Relaxed structures from a DFT study of Y on Ru's site at the coherent twin boundary on (111) in Ru (Fm-3m)

They can include metastable forms and reference structures, such as a clean host or a free molecule. Learned potentials proposed many of the starting structures, and made any amorphous part.

A guest at one site (Ru191Y), relaxed in r2SCAN:
192
Lattice="8.0305 -4.6364 0 0 9.2729 0 0 0 34.8831" pbc="T T T"
Ru 4.015 -2.316 0.025
Ru 6.694 -2.319 0.025
Ru 0.002 0.001 0.022
Ru 2.677 0 0.022
Ru 5.352 0.001 0.022
Ru 1.339 2.318 0.022
Ru 4.015 2.318 0.022
Ru 6.69 2.317 0.025
Ru 0.002 4.635 0.025
Ru 2.677 4.634 0.022
Ru 5.352 4.635 0.025
Ru 1.339 6.957 0.025
Ru 5.354 -3.091 2.227
Ru 8.026 -3.091 2.2
Ru 4.017 -0.777 2.2
Ru 6.684 -0.768 2.21
Ru 2.677 1.545 2.211
Ru 5.358 1.546 2.2
Ru 1.336 3.867 2.2
Ru 4.018 3.867 2.2
Ru 6.7 3.868 2.21
Ru 0 6.182 2.227
Ru 2.677 6.172 2.21
Ru 1.336 8.496 2.2
Ru 6.687 -3.861 4.372
Ru 5.354 -1.552 4.372
Ru 8.025 -1.542 4.383
Ru 1.347 0.778 4.379
Ru 4.007 0.778 4.379
Ru 6.698 0.776 4.372
Ru 2.677 3.081 4.379
Ru 5.36 3.094 4.383
Ru 1.333 5.412 4.372
Ru 4.021 5.412 4.372
Ru 0 7.721 4.372
Ru 2.677 7.72 4.383
Ru 2.677 -0.095 6.496
Ru 1.256 2.366 6.496
Ru 4.098 2.366 6.496
Ru 6.689 -2.3 6.605
Ru 0.028 0.016 6.635
Ru 5.326 0.016 6.635
Ru 8.013 -0.006 6.605
Ru 6.695 2.337 6.605
Ru 2.677 4.604 6.635
Ru 5.371 4.63 6.605
Ru 1.353 6.943 6.605
Ru 4.001 6.943 6.605
Ru 5.354 -3.091 8.762
Ru 7.959 -3.091 8.762
Ru 4.051 -0.835 8.762
Ru 6.693 -0.773 8.762
Y 2.677 1.545 8.762
Ru 5.425 1.545 8.762
Ru 1.303 3.926 8.762
Ru 4.051 3.926 8.762
Ru 6.691 3.863 8.762
Ru 0 6.182 8.762
Ru 2.677 6.183 8.762
Ru 1.302 8.438 8.762
Ru 6.689 -2.3 10.918
Ru 0.028 0.016 10.888
Ru 5.326 0.016 10.888
Ru 8.013 -0.006 10.918
Ru 6.695 2.337 10.918
Ru 2.677 4.604 10.888
Ru 5.371 4.63 10.918
Ru 1.353 6.943 10.918
Ru 4.001 6.943 10.918
Ru 2.677 -0.095 11.027
Ru 1.256 2.366 11.027
Ru 4.098 2.366 11.027
Ru 8.025 -1.542 13.14
Ru 1.347 0.778 13.144
Ru 4.007 0.778 13.144
Ru 2.677 3.081 13.144
Ru 5.36 3.094 13.14
Ru 2.677 7.72 13.14
Ru 6.687 -3.861 13.151
Ru 5.354 -1.552 13.151
Ru 6.698 0.776 13.151
Ru 1.333 5.412 13.151
Ru 4.021 5.412 13.151
Ru 0 7.721 13.151
Ru 5.354 -3.091 15.296
Ru 8.026 -3.091 15.323
Ru 4.017 -0.777 15.323
Ru 6.684 -0.768 15.313
Ru 2.677 1.545 15.312
Ru 5.358 1.546 15.323
Ru 1.336 3.867 15.323
Ru 4.018 3.867 15.323
Ru 6.7 3.868 15.313
Ru 0 6.182 15.296
Ru 2.677 6.172 15.313
Ru 1.336 8.496 15.323
Ru 4.015 -2.316 17.498
Ru 6.694 -2.319 17.498
Ru 0.002 0.001 17.501
Ru 2.677 0 17.502
Ru 5.352 0.001 17.501
Ru 1.339 2.318 17.502
Ru 4.015 2.318 17.502
Ru 6.69 2.317 17.498
Ru 0.002 4.635 17.498
Ru 2.677 4.634 17.501
Ru 5.352 4.635 17.498
Ru 1.339 6.957 17.498
Ru 6.691 -3.863 19.688
Ru 5.354 -1.547 19.688
Ru 8.029 -1.545 19.684
Ru 1.338 0.772 19.685
Ru 4.016 0.772 19.685
Ru 6.693 0.773 19.688
Ru 2.677 3.092 19.685
Ru 5.355 3.092 19.684
Ru 1.337 5.41 19.688
Ru 4.016 5.41 19.688
Ru 0 7.726 19.688
Ru 2.677 7.726 19.684
Ru 5.354 -3.091 21.848
Ru 1.339 -0.772 21.849
Ru 4.015 -0.772 21.849
Ru 6.692 -0.772 21.848
Ru 0.001 1.546 21.849
Ru 5.353 1.546 21.849
Ru 1.338 3.863 21.849
Ru 4.015 3.863 21.849
Ru 6.693 3.864 21.848
Ru 0 6.182 21.848
Ru 2.677 6.181 21.848
Ru 2.677 1.545 21.855
Ru 4.016 -2.319 24.07
Ru 6.691 -2.319 24.07
Ru 0 0 24.07
Ru 2.677 0.001 24.068
Ru 5.354 0 24.07
Ru 1.339 2.318 24.068
Ru 4.015 2.318 24.068
Ru 6.693 2.318 24.07
Ru 0 4.637 24.07
Ru 2.677 4.637 24.07
Ru 5.354 4.637 24.07
Ru 1.338 6.954 24.07
Ru 6.693 -3.864 26.203
Ru 2.677 -1.545 26.203
Ru 5.354 -1.545 26.203
Ru 1.338 0.773 26.203
Ru 4.015 0.773 26.203
Ru 6.692 0.773 26.203
Ru 0 3.091 26.203
Ru 2.677 3.091 26.203
Ru 5.354 3.091 26.203
Ru 1.339 5.409 26.203
Ru 4.015 5.409 26.203
Ru 0 7.728 26.203
Ru 4.016 -2.319 28.336
Ru 6.691 -2.319 28.336
Ru 0 0 28.336
Ru 2.677 0.001 28.338
Ru 5.354 0 28.336
Ru 1.339 2.318 28.338
Ru 4.015 2.318 28.338
Ru 6.693 2.318 28.336
Ru 0 4.637 28.336
Ru 2.677 4.637 28.336
Ru 5.354 4.637 28.336
Ru 1.338 6.954 28.336
Ru 5.354 -3.091 30.558
Ru 1.339 -0.772 30.558
Ru 4.015 -0.772 30.558
Ru 6.692 -0.772 30.559
Ru 0.001 1.546 30.558
Ru 2.677 1.545 30.551
Ru 5.353 1.546 30.558
Ru 1.338 3.863 30.558
Ru 4.015 3.863 30.558
Ru 6.693 3.864 30.559
Ru 0 6.182 30.558
Ru 2.677 6.181 30.559
Ru 6.691 -3.863 32.718
Ru 5.354 -1.547 32.718
Ru 8.029 -1.545 32.722
Ru 1.338 0.772 32.722
Ru 4.016 0.772 32.722
Ru 6.693 0.773 32.718
Ru 2.677 3.092 32.722
Ru 5.355 3.092 32.722
Ru 1.337 5.41 32.718
Ru 4.016 5.41 32.718
Ru 0 7.726 32.718
Ru 2.677 7.726 32.722

A guest at one site (Ru191Y), relaxed in r2SCAN:
192
Lattice="8.0305 -4.6364 0 0 9.2729 0 0 0 34.8831" pbc="T T T"
Ru 4.008 -2.314 0.022
Ru 6.69 -2.313 0.007
Ru 0 0 0.018
Ru 2.682 -0.001 0.007
Ru 5.354 0 0.042
Ru 1.34 2.323 0.007
Ru 4.022 2.322 0.022
Ru 6.689 2.314 0.007
Ru 0 4.628 0.022
Ru 2.677 4.636 0.042
Ru 5.348 4.635 0.007
Ru 1.342 6.951 0.007
Ru 5.333 -3.079 2.202
Ru 1.337 -0.772 2.198
Ru 4.016 -0.765 2.21
Ru 6.685 -0.776 2.21
Ru 0 1.543 2.198
Ru 5.361 1.541 2.21
Ru 2.697 1.557 2.202
Ru 1.346 3.86 2.21
Ru 4.015 3.872 2.21
Ru 6.694 3.865 2.198
Ru 0 6.159 2.202
Ru 2.67 6.177 2.21
Ru 6.618 -3.821 4.266
Ru 1.412 0.815 4.266
Ru 0 7.642 4.266
Ru 5.345 -1.559 4.387
Ru 2.631 -1.519 4.431
Ru 4.008 0.787 4.387
Ru 6.708 0.772 4.387
Ru 0 3.038 4.431
Ru 2.686 3.077 4.387
Ru 5.4 3.118 4.431
Ru 1.322 5.408 4.387
Ru 4.023 5.423 4.387
Y 0 0 6.526
Ru 4.013 -2.317 6.644
Ru 6.637 -2.213 6.622
Ru 2.796 -0.005 6.622
Ru 5.354 0 6.632
Ru 6.629 2.218 6.622
Ru 4.017 2.319 6.644
Ru 1.394 2.423 6.622
Ru 0 4.634 6.644
Ru 2.677 4.636 6.632
Ru 5.235 4.632 6.622
Ru 1.402 6.854 6.622
Ru 5.376 -3.104 8.76
Ru 1.365 -0.788 8.845
Ru 4.018 -0.776 8.787
Ru 6.694 -0.769 8.787
Ru 2.655 1.533 8.76
Ru 5.35 1.545 8.787
Ru 0 1.576 8.845
Ru 6.666 3.848 8.845
Ru 1.337 3.868 8.787
Ru 4.013 3.861 8.787
Ru 0 6.207 8.76
Ru 2.681 6.181 8.787
Ru 4.018 -2.32 10.914
Ru 6.696 -2.301 10.944
Ru 0 0 10.91
Ru 2.69 -0.012 10.944
Ru 5.354 0 10.918
Ru 1.335 2.335 10.944
Ru 4.012 2.317 10.914
Ru 6.676 2.313 10.944
Ru 0 4.64 10.914
Ru 2.677 4.636 10.918
Ru 5.341 4.625 10.944
Ru 1.355 6.949 10.944
Ru 2.673 -1.543 13.139
Ru 5.354 -1.55 13.146
Ru 4.012 0.774 13.146
Ru 6.695 0.775 13.146
Ru 0 3.087 13.139
Ru 2.676 3.087 13.146
Ru 5.358 3.093 13.139
Ru 1.335 5.412 13.146
Ru 4.019 5.411 13.146
Ru 6.687 -3.861 13.155
Ru 1.344 0.776 13.155
Ru 0 7.721 13.155
Ru 5.352 -3.09 15.307
Ru 1.338 -0.773 15.309
Ru 4.015 -0.771 15.314
Ru 6.691 -0.774 15.314
Ru 0 1.545 15.309
Ru 2.678 1.546 15.307
Ru 5.355 1.545 15.314
Ru 1.34 3.863 15.314
Ru 4.016 3.865 15.314
Ru 6.692 3.864 15.309
Ru 0 6.18 15.307
Ru 2.675 6.181 15.314
Ru 4.015 -2.318 17.497
Ru 6.692 -2.318 17.496
Ru 0 0 17.496
Ru 2.678 0 17.496
Ru 5.354 0 17.494
Ru 1.339 2.319 17.496
Ru 4.015 2.318 17.497
Ru 6.692 2.318 17.496
Ru 0 4.636 17.497
Ru 2.677 4.636 17.494
Ru 5.353 4.637 17.496
Ru 1.339 6.954 17.496
Ru 6.692 -3.864 19.682
Ru 2.676 -1.545 19.682
Ru 5.354 -1.546 19.683
Ru 1.338 0.773 19.682
Ru 4.014 0.773 19.683
Ru 6.692 0.774 19.683
Ru 0 3.09 19.682
Ru 2.676 3.09 19.683
Ru 5.354 3.091 19.682
Ru 1.338 5.41 19.683
Ru 4.016 5.409 19.683
Ru 0 7.728 19.682
Ru 5.354 -3.091 21.844
Ru 1.339 -0.773 21.845
Ru 4.016 -0.773 21.844
Ru 6.692 -0.772 21.844
Ru 0 1.546 21.845
Ru 2.676 1.545 21.844
Ru 5.353 1.545 21.844
Ru 1.338 3.864 21.844
Ru 4.015 3.863 21.844
Ru 6.691 3.863 21.845
Ru 0 6.182 21.844
Ru 2.677 6.182 21.844
Ru 4.016 -2.318 24.065
Ru 6.692 -2.319 24.065
Ru 0 0 24.065
Ru 2.677 0 24.065
Ru 5.354 0 24.064
Ru 1.339 2.318 24.065
Ru 4.015 2.318 24.065
Ru 6.693 2.318 24.065
Ru 0 4.637 24.065
Ru 2.677 4.636 24.064
Ru 5.354 4.637 24.065
Ru 1.338 6.955 24.065
Ru 6.692 -3.864 26.198
Ru 2.677 -1.545 26.198
Ru 5.354 -1.545 26.199
Ru 1.338 0.773 26.198
Ru 4.016 0.773 26.199
Ru 6.692 0.772 26.199
Ru 0 3.091 26.198
Ru 2.677 3.092 26.199
Ru 5.354 3.091 26.198
Ru 1.339 5.409 26.199
Ru 4.015 5.409 26.199
Ru 0 7.727 26.198
Ru 4.016 -2.318 28.332
Ru 6.692 -2.319 28.332
Ru 0 0 28.328
Ru 2.676 0 28.332
Ru 5.354 0 28.332
Ru 1.338 2.318 28.332
Ru 4.015 2.318 28.332
Ru 6.692 2.319 28.332
Ru 0 4.637 28.332
Ru 2.677 4.636 28.332
Ru 5.354 4.636 28.332
Ru 1.338 6.955 28.332
Ru 5.351 -3.089 30.555
Ru 1.338 -0.772 30.551
Ru 4.016 -0.771 30.552
Ru 6.69 -0.773 30.552
Ru 0 1.545 30.551
Ru 2.68 1.547 30.555
Ru 5.355 1.543 30.552
Ru 1.341 3.864 30.552
Ru 4.014 3.866 30.552
Ru 6.693 3.864 30.551
Ru 0 6.178 30.555
Ru 2.676 6.18 30.552
Ru 6.691 -3.863 32.713
Ru 2.674 -1.544 32.711
Ru 5.354 -1.547 32.716
Ru 1.34 0.774 32.713
Ru 4.014 0.773 32.716
Ru 6.693 0.774 32.716
Ru 0 3.087 32.711
Ru 2.676 3.09 32.716
Ru 5.357 3.093 32.711
Ru 1.338 5.41 32.716
Ru 4.017 5.409 32.716
Ru 0 7.726 32.713

A guest at one site (Ru191Y), relaxed in r2SCAN:
192
Lattice="8.0305 -4.6364 0 0 9.2729 0 0 0 34.8831" pbc="T T T"
Ru 6.677 -2.31 0.017
Ru 0.006 0.003 0.014
Ru 2.671 0.003 0.014
Ru 5.359 0.007 0.014
Ru 8.022 0.001 0.014
Ru 1.338 2.312 0.014
Ru 4.03 2.327 0.017
Ru 6.695 2.31 0.014
Ru 2.686 4.638 0.014
Ru 5.348 4.643 0.014
Ru 1.338 6.937 0.017
Ru 4.012 6.946 0.014
Ru 7.959 -3.05 2.098
Ru 2.748 1.587 2.098
Ru 1.338 8.418 2.098
Ru 5.36 -3.072 2.215
Ru 6.679 -0.787 2.215
Ru 5.348 1.564 2.215
Ru 4.028 3.849 2.215
Ru 0.019 6.178 2.215
Ru 2.658 6.178 2.215
Ru 3.966 -0.744 2.268
Ru 1.338 3.806 2.268
Ru 6.742 3.892 2.268
Ru 5.354 -1.546 4.394
Ru 7.967 -1.441 4.409
Y 1.338 0.773 4.402
Ru 4.137 0.775 4.409
Ru 6.692 0.773 4.385
Ru 7.972 2.984 4.409
Ru 5.354 3.091 4.394
Ru 2.74 3.195 4.409
Ru 1.338 5.409 4.394
Ru 4.015 5.409 4.385
Ru 6.57 5.412 4.409
Ru 2.736 7.62 4.409
Ru 4.021 -2.292 6.644
Ru 6.736 -2.343 6.609
Ru 5.334 -0.018 6.644
Ru 3.972 2.293 6.609
Ru 6.687 2.344 6.644
Ru 0.025 4.628 6.644
Ru 2.651 4.628 6.644
Ru 5.374 4.619 6.644
Ru 1.338 7.005 6.609
Ru 2.746 -0.04 6.738
Ru 1.338 2.398 6.738
Ru 7.961 4.596 6.738
Ru 5.358 -3.092 8.782
Ru 8.024 -3.087 8.796
Ru 4.03 -0.781 8.794
Ru 6.695 -0.776 8.782
Ru 2.683 1.549 8.796
Ru 5.349 1.544 8.782
Ru 1.338 3.88 8.794
Ru 4.012 3.861 8.782
Ru 6.678 3.855 8.794
Ru 0.001 6.186 8.782
Ru 2.676 6.186 8.782
Ru 1.338 8.493 8.796
Ru 6.693 -2.319 10.912
Ru 0.005 0.003 10.937
Ru 2.671 0.003 10.937
Ru 5.36 0.007 10.92
Ru 8.021 0.002 10.92
Ru 1.338 2.312 10.937
Ru 4.015 2.318 10.912
Ru 6.696 2.309 10.92
Ru 2.686 4.638 10.92
Ru 5.348 4.644 10.92
Ru 4.012 6.946 10.92
Ru 1.338 6.956 10.912
Ru 2.681 -1.546 13.143
Ru 5.35 -1.544 13.145
Ru 1.338 0.773 13.139
Ru 4.018 0.77 13.143
Ru 6.692 0.773 13.145
Ru 0.002 3.094 13.143
Ru 2.675 3.094 13.143
Ru 5.357 3.093 13.145
Ru 8.027 3.091 13.143
Ru 1.338 5.405 13.145
Ru 4.015 5.409 13.145
Ru 6.69 5.406 13.143
Ru 5.354 -3.09 15.305
Ru 8.028 -3.09 15.306
Ru 4.015 -0.773 15.301
Ru 6.692 -0.774 15.305
Ru 2.679 1.547 15.306
Ru 5.353 1.546 15.305
Ru 1.338 3.863 15.301
Ru 4.016 3.863 15.305
Ru 6.692 3.864 15.301
Ru 0.001 6.182 15.305
Ru 2.676 6.182 15.305
Ru 1.338 8.498 15.306
Ru 4.015 -2.318 17.491
Ru 6.693 -2.319 17.491
Ru 0.001 0 17.491
Ru 2.676 0 17.491
Ru 5.354 0 17.491
Ru 1.338 2.317 17.491
Ru 4.015 2.318 17.491
Ru 6.692 2.318 17.491
Ru 0 4.636 17.491
Ru 2.677 4.636 17.491
Ru 5.354 4.637 17.491
Ru 1.338 6.955 17.491
Ru 6.691 -3.864 19.677
Ru 2.677 -1.546 19.677
Ru 5.353 -1.545 19.678
Ru 1.338 0.773 19.678
Ru 4.016 0.773 19.677
Ru 6.692 0.773 19.677
Ru 0 3.092 19.677
Ru 2.677 3.092 19.677
Ru 5.354 3.091 19.678
Ru 1.338 5.409 19.678
Ru 4.015 5.409 19.677
Ru 0 7.727 19.677
Ru 5.354 -3.091 21.839
Ru 1.338 -0.772 21.839
Ru 4.016 -0.773 21.839
Ru 6.693 -0.773 21.839
Ru 0.001 1.545 21.839
Ru 2.676 1.545 21.839
Ru 5.353 1.545 21.839
Ru 1.338 3.864 21.839
Ru 4.015 3.863 21.839
Ru 6.692 3.864 21.839
Ru 0 6.183 21.839
Ru 2.677 6.183 21.839
Ru 4.015 -2.318 24.06
Ru 6.691 -2.318 24.061
Ru -0.001 0 24.059
Ru 2.677 0 24.059
Ru 5.353 0 24.06
Ru 1.338 2.319 24.059
Ru 4.016 2.319 24.061
Ru 6.692 2.319 24.06
Ru 0 4.636 24.06
Ru 2.677 4.636 24.06
Ru 5.354 4.636 24.06
Ru 1.338 6.954 24.061
Ru 6.692 -3.864 26.194
Ru 2.677 -1.546 26.194
Ru 5.354 -1.546 26.193
Ru 1.338 0.773 26.191
Ru 4.015 0.773 26.194
Ru 6.692 0.773 26.192
Ru 0 3.091 26.194
Ru 2.677 3.091 26.194
Ru 5.353 3.091 26.193
Ru 1.338 5.41 26.193
Ru 4.015 5.409 26.192
Ru 0 7.727 26.194
Ru 6.689 -2.317 28.33
Ru 2.678 -0.001 28.327
Ru 5.355 0.001 28.326
Ru 8.029 0 28.326
Ru 1.338 2.32 28.327
Ru 4.018 2.32 28.33
Ru 6.693 2.317 28.326
Ru 2.678 4.637 28.326
Ru 5.353 4.638 28.326
Ru 8.029 4.636 28.327
Ru 1.338 6.951 28.33
Ru 4.015 6.953 28.326
Ru 5.355 -3.092 30.549
Ru 1.338 -0.773 30.545
Ru 4.013 -0.771 30.546
Ru 6.693 -0.773 30.549
Ru -0.001 1.546 30.545
Ru 2.677 1.546 30.545
Ru 5.353 1.545 30.549
Ru 1.338 3.861 30.546
Ru 4.014 3.863 30.549
Ru 6.694 3.865 30.546
Ru 0 6.183 30.549
Ru 2.677 6.183 30.549
Ru 2.681 -1.548 32.7
Ru 5.346 -1.541 32.714
Ru 1.338 0.773 32.709
Ru 4.019 0.771 32.7
Ru 6.692 0.773 32.734
Ru 0 3.095 32.7
Ru 2.677 3.095 32.7
Ru 5.362 3.096 32.714
Ru 8.027 3.088 32.7
Ru 1.338 5.4 32.714
Ru 4.015 5.409 32.734
Ru 6.688 5.407 32.7

A guest at one site (Ru191Y), relaxed in r2SCAN:
192
Lattice="8.0305 -4.6364 0 0 9.2729 0 0 0 34.8831" pbc="T T T"
Ru 6.702 -2.302 0.023
Ru 8.022 -0.016 0.023
Ru 6.682 2.334 0.023
Ru 5.363 4.62 0.023
Ru 1.357 6.955 0.023
Ru 3.997 6.955 0.023
Ru 0.045 0.026 0.064
Ru 5.309 0.026 0.064
Ru 2.677 4.584 0.064
Ru 5.354 -3.091 2.232
Ru 7.909 -3.091 2.228
Ru 4.076 -0.878 2.228
Ru 6.692 -0.772 2.234
Y 2.677 1.545 2.234
Ru 5.475 1.545 2.228
Ru 6.693 3.864 2.234
Ru 1.278 3.969 2.228
Ru 4.076 3.969 2.228
Ru 0 6.182 2.232
Ru 2.677 6.181 2.234
Ru 1.277 8.395 2.228
Ru 2.677 -1.489 4.362
Ru 5.368 -1.53 4.414
Ru 6.686 0.753 4.414
Ru 0.049 3.063 4.362
Ru 5.305 3.063 4.362
Ru 8.017 3.106 4.414
Ru 1.359 5.414 4.414
Ru 3.995 5.414 4.414
Ru 6.698 5.389 4.414
Ru 1.265 0.73 4.539
Ru 4.089 0.73 4.539
Ru 2.677 3.176 4.539
Ru 2.677 0.012 6.649
Ru 5.368 -0.008 6.647
Ru 1.349 2.312 6.649
Ru 4.005 2.312 6.649
Ru 8.016 4.628 6.647
Ru 2.677 4.653 6.647
Ru 4.029 -2.321 6.652
Ru 6.683 -2.329 6.652
Ru 6.702 2.307 6.652
Ru 0.005 4.65 6.652
Ru 5.349 4.65 6.652
Ru 1.324 6.952 6.652
Ru 5.354 -3.091 8.771
Ru 8.028 -3.091 8.792
Ru 4.017 -0.775 8.792
Ru 6.699 -0.777 8.783
Ru 2.677 1.545 8.788
Ru 5.356 1.545 8.792
Ru 1.337 3.866 8.792
Ru 4.016 3.866 8.792
Ru 6.685 3.86 8.783
Ru 0 6.182 8.771
Ru 2.677 6.19 8.783
Ru 1.337 8.498 8.792
Ru 4.016 -2.315 10.924
Ru 6.694 -2.32 10.924
Ru 2.677 -0.003 10.919
Ru 5.357 -0.002 10.912
Ru 1.336 2.32 10.919
Ru 4.018 2.32 10.919
Ru 6.69 2.316 10.924
Ru 0.003 4.636 10.924
Ru 2.677 4.641 10.912
Ru 5.351 4.636 10.924
Ru 8.027 4.634 10.912
Ru 1.338 6.958 10.924
Ru 6.691 -3.862 13.14
Ru 2.677 -1.546 13.136
Ru 5.353 -1.547 13.14
Ru 1.339 0.773 13.14
Ru 4.014 0.773 13.14
Ru 6.693 0.774 13.14
Ru 0 3.091 13.136
Ru 2.677 3.09 13.14
Ru 5.354 3.091 13.136
Ru 1.336 5.409 13.14
Ru 4.017 5.409 13.14
Ru 0.001 7.726 13.14
Ru 5.354 -3.091 15.299
Ru 1.337 -0.772 15.302
Ru 4.017 -0.772 15.302
Ru 6.691 -0.772 15.303
Ru 0 1.544 15.302
Ru 2.677 1.545 15.298
Ru 5.354 1.544 15.302
Ru 1.34 3.864 15.302
Ru 4.014 3.864 15.302
Ru 6.693 3.864 15.303
Ru 0 6.182 15.299
Ru 2.677 6.181 15.303
Ru 4.015 -2.318 17.487
Ru 6.693 -2.318 17.487
Ru 0 0 17.487
Ru 2.677 0 17.487
Ru 5.354 0 17.487
Ru 1.338 2.318 17.487
Ru 4.015 2.318 17.487
Ru 6.692 2.318 17.487
Ru 0 4.636 17.487
Ru 2.677 4.636 17.487
Ru 5.354 4.636 17.487
Ru 1.339 6.955 17.487
Ru 6.692 -3.864 19.673
Ru 2.677 -1.546 19.673
Ru 5.354 -1.545 19.673
Ru 1.338 0.773 19.674
Ru 4.015 0.773 19.674
Ru 6.692 0.772 19.673
Ru 0 3.091 19.673
Ru 2.677 3.091 19.674
Ru 5.354 3.091 19.673
Ru 1.339 5.409 19.673
Ru 4.015 5.409 19.673
Ru 0 7.728 19.673
Ru 5.354 -3.091 21.835
Ru 1.339 -0.773 21.835
Ru 4.015 -0.773 21.835
Ru 6.692 -0.773 21.835
Ru 0 1.546 21.835
Ru 2.677 1.545 21.836
Ru 5.354 1.546 21.835
Ru 1.338 3.864 21.835
Ru 4.015 3.864 21.835
Ru 6.692 3.864 21.835
Ru 0 6.182 21.835
Ru 2.677 6.182 21.835
Ru 4.015 -2.318 24.055
Ru 6.692 -2.318 24.055
Ru 0 0 24.055
Ru 2.677 0 24.056
Ru 5.353 0 24.055
Ru 1.338 2.318 24.056
Ru 4.016 2.318 24.056
Ru 6.692 2.318 24.055
Ru 0 4.637 24.055
Ru 2.677 4.636 24.055
Ru 5.354 4.637 24.055
Ru 1.338 6.954 24.055
Ru 6.692 -3.863 26.189
Ru 5.353 -1.546 26.189
Ru 8.029 -1.545 26.191
Ru 1.339 0.773 26.188
Ru 4.015 0.773 26.188
Ru 6.692 0.774 26.189
Ru 2.677 3.091 26.188
Ru 5.355 3.092 26.191
Ru 1.338 5.409 26.189
Ru 4.016 5.409 26.189
Ru 0.001 7.727 26.189
Ru 2.677 7.726 26.191
Ru 4.014 -2.315 28.323
Ru 6.695 -2.318 28.323
Ru 0.003 0.002 28.321
Ru 2.677 -0.003 28.321
Ru 5.351 0.002 28.321
Ru 1.336 2.32 28.321
Ru 4.018 2.32 28.321
Ru 6.689 2.318 28.323
Ru 0.002 4.634 28.323
Ru 2.677 4.633 28.321
Ru 5.352 4.634 28.323
Ru 1.34 6.957 28.323
Ru 8.027 -3.092 30.532
Ru 4.018 -0.775 30.532
Ru 6.684 -0.768 30.546
Ru 2.677 1.545 30.54
Ru 5.357 1.544 30.532
Ru 1.338 3.868 30.532
Ru 4.016 3.868 30.532
Ru 6.7 3.868 30.546
Ru 2.677 6.172 30.546
Ru 1.335 8.498 30.532
Ru 5.354 -3.091 30.566
Ru 0 6.182 30.566
Ru 6.688 -3.856 32.707
Ru 5.349 -1.553 32.707
Ru 8.016 -1.537 32.71
Ru 1.344 0.776 32.704
Ru 4.009 0.776 32.704
Ru 6.696 0.781 32.707
Ru 2.677 3.084 32.704
Ru 5.368 3.099 32.71
Ru 1.329 5.409 32.707
Ru 4.024 5.409 32.707
Ru 0.005 7.72 32.707
Ru 2.677 7.711 32.71
Ru 2.677 -0.079 34.797
Ru 1.27 2.358 34.797
Ru 4.084 2.358 34.797
